Relaxed point defects in Al4Si (I4/m)

Each is one defect in a periodic cell, named by the atoms that it adds and removes. Nearby atoms may have rearranged, and its site needn't be the most stable one. Unless it was free, the lattice is the bulk crystal's, which may come from another functional.

One interstitial H atom (Al8HSi2), relaxed in r2SCAN with the lattice free:
11
Lattice="3.2114 3.2034 -5.671 3.1866 9.6877 -13.2047 -0.0092 -6.4474 15.097" pbc="T T T"
Al 5.744 8.344 -9.446
H 3.152 6.409 -6.568
Al 4.543 5.718 -5.566
Al 1.257 2.603 -3.763
Si 3.05 3.187 -1.874
Al 5.068 3.827 -0.015
Si 3.263 3.172 1.899
Al 1.77 0.6 2.011
Al 3.795 1.276 3.774
Al 0.61 -1.887 5.595
Al 2.527 -1.441 7.508

One interstitial F atom (Al60FSi15), relaxed in r2SCAN with the lattice free:
76
Lattice="-3.0966 -9.281 5.9271 9.2638 -3.0023 6.0618 -9.2262 3.1757 6.095" pbc="T T T"
Al 0.599 -1.796 2.018
Al -1.844 -0.597 2.036
Al -2.425 -5.022 3.87
Al 1.203 -3.681 4.025
Al -1.246 -2.44 4.032
Al -3.681 -1.217 4.033
Al 4.916 -2.372 4.106
Al 2.452 -1.156 4.07
Si -3.238 -3.391 5.673
Al -1.684 -0.408 5.876
Al -1.847 -6.788 5.966
Al -4.4 -5.629 5.96
Al 1.823 -5.499 6.017
Al -5.476 -1.807 6.032
Al -0.651 -4.265 6.055
Al 5.551 -4.267 6.053
Si 3.09 -3.008 6.078
Al 0.67 -1.782 6.06
Al -4.269 0.743 6.073
Al -6.75 1.946 6.121
F -2.364 -1.549 7.292
Al -1.214 -8.574 7.957
Al -3.697 -7.358 7.968
Al 2.43 -7.372 7.96
Si -6.17 -6.111 7.98
Si 6.191 -6.109 7.993
Al 3.758 -4.872 8.041
Al -2.437 -4.846 8.005
Al -4.903 -3.612 8.017
Si 0.012 -6.109 8.063
Al 1.339 -3.652 8.08
Al -7.374 -2.367 8.062
Al 4.945 -2.344 8.101
Al 2.488 -1.108 8.112
Al -1.011 -2.432 8.231
Al -3.948 -0.983 8.198
Si -6.281 0.186 8.158
Si -3.021 -9.162 9.879
Al -5.529 -7.896 9.939
Al 4.271 -6.781 9.935
Si 3.077 -9.206 10
Al 0.654 -7.953 10.019
Al -8.009 -6.752 10.012
Al -1.819 -6.707 10.019
Al -4.278 -5.414 10.01
Al -6.766 -4.241 10.031
Al 1.896 -5.451 10.071
Al -0.556 -4.253 10.126
Si -9.2 -2.995 10.077
Si 3.156 -2.968 10.127
Si -3.023 -2.913 10.083
Al -5.557 -1.727 10.165
Al 0.731 -1.716 10.17
Al -1.792 -0.473 10.17
Al 3.712 -11.076 12.011
Al 1.252 -9.796 12.043
Al -1.22 -8.535 12.011
Al -3.699 -7.256 12.02
Si -12.293 -6.108 12.02
Si -6.151 -6.045 12.033
Al -8.598 -4.835 12.035
Al -2.421 -4.787 12.048
Al 2.457 -7.276 12.069
Si 0.031 -6.043 12.098
Al -4.911 -3.592 12.068
Al 1.317 -3.573 12.137
Al -1.18 -2.303 12.142
Si -3.034 -9.172 14.007
Al -1.816 -6.698 14.029
Al -5.529 -7.868 14.06
Al 0.659 -7.887 14.078
Al -8.007 -6.691 14.071
Al -4.296 -5.419 14.053
Al -0.58 -4.169 14.107
Al -1.209 -8.482 16.072
Al -3.688 -7.282 16.079

One interstitial O atom (Al60OSi15), relaxed in r2SCAN with the lattice free:
76
Lattice="-3.0989 -9.2966 6.0412 9.2966 -3.0989 6.0412 3.0989 9.2966 6.0412" pbc="T T T"
Al 0.628 -1.868 1.997
Al 1.843 0.633 1.995
Al 4.839 -2.468 3.928
Al 1.236 -3.747 4.008
Al 2.43 -1.229 4.006
Al 3.729 1.239 4.014
Al 1.24 2.455 4.021
Al 2.473 4.926 4.014
O 6.2 -3.115 5.025
Al -1.841 -6.842 6.035
Al 1.845 -5.587 6.035
Al -0.625 -4.353 6.028
Si 3.096 -3.139 5.996
Al 0.654 -1.879 6.023
Al 4.318 -0.628 6.042
Al 1.854 0.627 6.023
Al 5.568 1.849 6.042
Si 3.101 3.083 6.037
Al 4.348 5.538 6.023
Al 5.553 -4.476 6.122
Al 6.847 -1.755 6.122
Si 0.002 -6.214 8.045
Al 1.26 -3.765 8.036
Al 2.476 -1.264 8.038
Si 0.049 -0.021 7.988
Al 3.738 1.228 8.045
Al 1.247 2.445 8.046
Al 4.955 3.72 8.046
Al 2.464 4.937 8.045
Si 6.153 6.186 7.988
Al 2.452 -7.472 8.055
Si 6.195 -6.261 8.103
Al 3.725 -4.991 8.063
Al 7.449 -3.746 8.058
Al 4.951 -2.485 8.058
Al 8.675 -1.239 8.063
Si 6.205 0.031 8.103
Al 7.447 2.457 8.052
Si 3.115 -3.133 10.049
Si 9.285 -3.097 10.049
Al 0.673 -1.903 10.047
Al 1.868 0.616 10.049
Al 6.811 4.3 10.049
Si 3.077 -9.308 10.095
Al 6.843 -8.066 10.068
Al 4.337 -6.866 10.067
Al 1.863 -5.586 10.062
Al 8.067 -5.577 10.058
Al 5.569 -4.371 10.065
Al 6.83 -1.86 10.065
Al 4.333 -0.653 10.058
Al 8.062 0.636 10.067
Al 5.557 1.836 10.068
Si 3.101 3.083 10.054
Si 9.323 3.077 10.095
Si 0.008 0.007 12.037
Al 4.988 -8.642 12.085
Si 6.218 -6.2 12.083
Al 3.738 -4.982 12.073
Al 7.455 -3.746 12.067
Al 4.945 -2.485 12.067
Al 2.449 -1.253 12.064
Al 8.662 -1.248 12.073
Si 6.182 -0.03 12.083
Al 3.729 1.221 12.069
Al 9.931 1.217 12.083
Al 7.412 2.412 12.085
Al 11.181 3.694 12.083
Al 6.849 -8.055 14.096
Al 8.076 -5.59 14.068
Al 5.569 -4.364 14.074
Al 6.831 -1.867 14.074
Al 4.324 -0.64 14.068
Al 8.052 0.609 14.094
Al 7.56 -3.762 16.01
Al 8.688 -1.233 16.09

One interstitial C atom (Al60CSi15), relaxed in r2SCAN with the lattice free:
76
Lattice="-3.0895 -9.2685 6.0842 9.2685 -3.0895 6.0842 3.0895 9.2684 6.0843" pbc="T T T"
Al 0.641 -1.924 2.053
Al 1.912 0.644 2.053
Al 4.962 -2.458 4.047
Al 2.475 -1.259 4.025
Al 1.247 2.478 4.025
Al 2.446 4.965 4.047
Al 1.246 -3.767 4.052
Al 3.755 1.249 4.052
Al 0.648 -1.871 6.01
Al 1.859 0.651 6.01
Al -1.814 -6.741 6.137
Al 1.832 -5.562 6.08
Al -0.641 -4.305 6.076
Al 5.561 -4.316 6.07
Si 3.101 -3.102 6.084
Al 6.729 -1.811 6.137
Al 4.293 -0.638 6.076
Al 5.55 1.835 6.081
Si 3.09 3.104 6.084
Al 4.305 5.565 6.07
Si 9.261 -3.094 6.573
Al 2.446 -7.42 8.101
Si 0.002 -6.174 8.097
Si 6.163 -6.193 8.096
Al 3.718 -4.947 8.101
Al 1.239 -3.72 8.098
Al 7.341 -3.743 8.138
Al 4.891 -2.457 8.118
Al 2.418 -1.222 8.095
Al 8.612 -1.174 8.138
Si 6.162 0.005 8.097
Al 3.708 1.242 8.098
Al 1.21 2.421 8.095
Al 7.408 2.449 8.101
Al 4.935 3.721 8.101
Al 2.445 4.894 8.118
Si 6.181 6.166 8.097
Al 6.808 -8.063 10.131
Al 4.324 -6.847 10.139
Al 8.007 -5.576 10.109
Al 1.84 -5.52 10.139
Al 5.499 -4.347 10.136
Si 9.261 -3.094 10.078
Al 0.629 -1.84 10.123
Al 6.779 -1.839 10.109
Al 4.292 -0.64 10.131
Al 1.829 0.632 10.123
Al 8.008 0.669 10.136
Al 5.508 1.843 10.139
Al 6.835 4.327 10.139
Si 3.096 -9.297 10.152
Si 3.068 -3.069 10.152
Si 3.058 3.071 10.152
Si 9.286 3.099 10.152
Al 7.394 -3.749 12.094
Al 8.606 -1.227 12.094
Al 4.949 -8.663 12.154
Si 6.164 -6.203 12.169
Al 3.704 -4.933 12.165
Al 4.961 -2.461 12.16
Al 2.525 -1.288 12.222
Si 6.152 0.004 12.169
Al 3.692 1.218 12.154
Al 9.894 1.206 12.16
Al 7.422 2.464 12.165
Al 11.067 3.642 12.222
Si 9.261 -3.094 13.892
Al 6.809 -7.992 14.203
Al 8.044 -5.519 14.179
Al 5.545 -4.34 14.182
Al 6.836 -1.877 14.179
Al 4.363 -0.642 14.203
Al 8.015 0.622 14.182
Al 7.425 -3.73 16.207
Al 8.625 -1.258 16.208
C 9.261 -3.094 16.903
